Relaxed structures: Im-3m Nb(110) on P-1 HfZrO4(110) [baddeleyite (110)]

10 cells of Nb(110) on 2 of HfZrO4(110), with [1-15] along [1-1-1]; the film is strained by +2.4% and −2.4% in the plane and −0.1% along its normal. The learned potential PET-MAD placed the film on the substrate, for up to three pairs of terminations. DFT then relaxed up to 6 Å on each side of the interface, with the rest of the substrate held and the rest of the film rigid, and the same atoms of each slab alone.

The interface (Hf20Nb50O80Zr20), relaxed in r2SCAN+rVV10:
170
Lattice="-4.4739 7.2366 0 -6.1154 -7.2366 0 0 0 43.2" pbc="T T F"
O -3.55 -3.066 7.62
O -2.73 4.171 7.62
O -6.331 -2.977 7.669
O -9.131 -0.101 7.746
O -3.837 -0.101 7.746
O -5.51 4.26 7.669
O -6.548 0.484 7.949
O -1.253 0.484 7.949
Zr -7.509 -4.66 7.982
Zr -6.688 2.577 7.982
Hf -7.6 -1.35 8.13
Hf -2.305 -1.35 8.13
O -5.833 -4.966 9.102
O -5.013 2.271 9.102
Hf -4.865 -3.165 9.246
Hf -4.044 4.072 9.246
Zr -10.161 0.232 9.382
Zr -4.867 0.232 9.382
O -7.685 2.699 9.636
O -2.39 2.699 9.636
O -6.133 -1.46 9.704
O -5.312 5.776 9.704
O -8.758 -1.551 9.817
O -3.463 -1.551 9.817
O -8.977 0.665 11.173
O -3.683 0.665 11.173
O -6.337 0.753 11.243
O -1.042 0.752 11.243
O -4.864 -3.607 11.323
O -4.043 3.63 11.323
Zr -7.522 -1.013 11.485
Zr -2.227 -1.013 11.485
Hf -7.629 2.382 11.673
Hf -2.334 2.382 11.673
O -7.521 -3.05 11.918
O -6.7 4.187 11.918
O -5.777 -1.292 12.641
O -4.956 5.944 12.641
Hf -5.716 -6.716 12.952
Hf -4.896 0.521 12.952
Zr -5.784 -3.292 13.139
Zr -4.963 3.945 13.139
O -8.438 -0.681 13.259
O -3.143 -0.681 13.259
O -7.013 -5.076 13.355
O -4.365 -5.016 13.404
O -6.193 2.16 13.355
O -3.544 2.221 13.404
O -4.505 -2.831 14.809
O -3.684 4.405 14.809
O -7.151 -2.77 14.857
O -6.33 4.466 14.857
O -10.201 0.071 14.953
O -4.906 0.071 14.953
Zr -7.559 2.681 15.073
Zr -2.265 2.681 15.073
Hf -8.448 -1.131 15.26
Hf -3.153 -1.131 15.26
O -7.567 0.682 15.571
O -2.272 0.682 15.571
O -6.61 -4.809 16.265
O -5.79 2.428 16.265
Hf -5.729 -2.996 16.576
Hf -4.909 4.24 16.576
Zr -5.797 0.429 16.763
Zr -0.503 0.429 16.763
O -3.977 -4.197 16.884
O -3.156 3.039 16.884
O -7.026 -1.357 16.979
O -1.732 -1.357 16.979
O -9.673 -1.296 17.028
O -4.378 -1.296 17.028
O -9.812 0.889 18.433
O -4.518 0.889 18.433
O -7.164 0.95 18.482
O -1.869 0.95 18.482
O -5.74 -3.446 18.577
O -4.919 3.791 18.577
Zr -8.393 -0.835 18.698
Zr -3.098 -0.835 18.698
Hf -3.987 -4.647 18.884
Hf -3.166 2.589 18.884
O -8.401 -2.835 19.195
O -3.106 -2.835 19.195
O -6.61 -1.096 19.888
O -1.316 -1.096 19.87
Hf -5.73 0.721 20.183
Hf -0.451 0.722 20.198
Zr -6.643 -3.088 20.387
Zr -5.828 4.133 20.361
O -3.962 -0.493 20.525
O -9.263 -0.445 20.501
O -4.396 2.414 20.647
O -1.759 2.365 20.598
O -5.222 -4.762 20.683
O -7.049 2.347 20.651
O -4.519 4.614 21.986
O -8.03 -2.552 22.074
O -5.372 -2.614 22.145
O -2.729 -2.624 22.083
O -5.688 0.278 22.17
O -0.468 0.271 22.174
Zr -3.123 2.89 22.316
Zr -4.014 -4.301 22.424
Hf -9.306 -0.896 22.51
Hf -3.989 -0.922 22.578
O -8.465 0.95 22.794
O -3.154 0.895 22.866
O -7.453 -4.599 23.436
Hf -5.734 4.449 23.713
Hf -6.663 -2.797 23.802
O -6.82 2.696 23.83
Zr -6.682 0.605 23.875
Zr -1.405 0.589 23.997
O -7.832 -1.095 24.145
O -4.066 3.261 24.132
O -2.536 -1.249 24.186
O -4.418 6.163 24.199
O -4.926 -3.909 24.378
O -5.184 -0.998 24.402
Nb -5.181 -5.282 26.229
Nb -4.934 -2.535 26.237
Nb -6.889 2.553 26.239
Nb -4.256 3.105 26.181
Nb -4.749 0.274 26.322
Nb -4.118 6.166 26.264
Nb -2.237 -1.707 26.376
Nb -7.563 -0.525 26.453
Nb -7.683 -3.359 26.712
Nb -1.849 1.097 26.785
Nb -3.726 -3.617 28.631
Nb -8.567 0.747 28.644
Nb -5.534 4.279 28.637
Nb -6.418 -4.331 28.742
Nb -8.914 -2.189 28.73
Nb -6.166 -1.433 28.707
Nb -3.476 -0.783 28.695
Nb -0.7 -0.058 28.746
Nb -5.876 1.409 28.668
Nb -3.169 2.127 28.793
Nb -5.299 -5.454 31.02
Nb -7.7 -3.283 31.02
Nb -4.971 -2.559 31.02
Nb -2.241 -1.835 31.02
Nb -7.372 -0.388 31.02
Nb -4.642 0.336 31.02
Nb -1.913 1.059 31.02
Nb -7.043 2.507 31.02
Nb -4.314 3.23 31.02
Nb -3.986 6.125 31.02
Nb -6.499 -4.366 33.358
Nb -3.77 -3.642 33.358
Nb -8.9 -2.195 33.358
Nb -6.171 -1.471 33.358
Nb -3.441 -0.748 33.358
Nb -0.712 -0.024 33.358
Nb -8.572 0.7 33.358
Nb -5.842 1.423 33.358
Nb -3.113 2.147 33.358
Nb -5.514 4.318 33.358
Nb -5.3 -5.449 35.583
Nb -7.701 -3.278 35.583
Nb -4.971 -2.555 35.583
Nb -2.242 -1.831 35.583
Nb -7.372 -0.384 35.583
Nb -4.643 0.34 35.583
Nb -1.913 1.064 35.583
Nb -7.044 2.511 35.583
Nb -4.315 3.235 35.583
Nb -3.986 6.129 35.583

The strained slab of Im-3m Nb(110) alone (Nb50), relaxed in r2SCAN+rVV10:
50
Lattice="-4.4739 7.2366 0 -6.1154 -7.2366 0 0 0 22.4" pbc="T T F"
Nb -5.375 -5.466 6.639
Nb -7.777 -3.295 6.639
Nb -5.047 -2.572 6.639
Nb -2.318 -1.848 6.639
Nb -7.448 -0.401 6.639
Nb -4.719 0.323 6.639
Nb -1.989 1.047 6.639
Nb -7.12 2.494 6.639
Nb -4.391 3.218 6.639
Nb -4.062 6.112 6.639
Nb -6.575 -4.383 8.864
Nb -3.845 -3.659 8.864
Nb -8.976 -2.212 8.864
Nb -6.247 -1.488 8.864
Nb -3.517 -0.765 8.864
Nb -0.788 -0.041 8.864
Nb -8.648 0.683 8.864
Nb -5.918 1.406 8.864
Nb -3.189 2.13 8.864
Nb -5.59 4.301 8.864
Nb -5.374 -5.471 11.198
Nb -7.775 -3.3 11.198
Nb -5.046 -2.577 11.198
Nb -2.316 -1.853 11.198
Nb -7.447 -0.406 11.198
Nb -4.717 0.318 11.198
Nb -1.988 1.042 11.198
Nb -7.119 2.489 11.198
Nb -4.389 3.213 11.198
Nb -4.061 6.107 11.198
Nb -6.574 -4.383 13.536
Nb -3.845 -3.66 13.536
Nb -8.975 -2.212 13.536
Nb -6.246 -1.489 13.536
Nb -3.516 -0.765 13.536
Nb -0.787 -0.041 13.536
Nb -8.647 0.682 13.536
Nb -5.918 1.406 13.536
Nb -3.188 2.13 13.536
Nb -5.589 4.301 13.536
Nb -5.374 -5.467 15.761
Nb -7.776 -3.296 15.761
Nb -5.046 -2.572 15.761
Nb -2.317 -1.848 15.761
Nb -7.447 -0.401 15.761
Nb -4.718 0.323 15.761
Nb -1.988 1.046 15.761
Nb -7.119 2.493 15.761
Nb -4.39 3.217 15.761
Nb -4.061 6.112 15.761
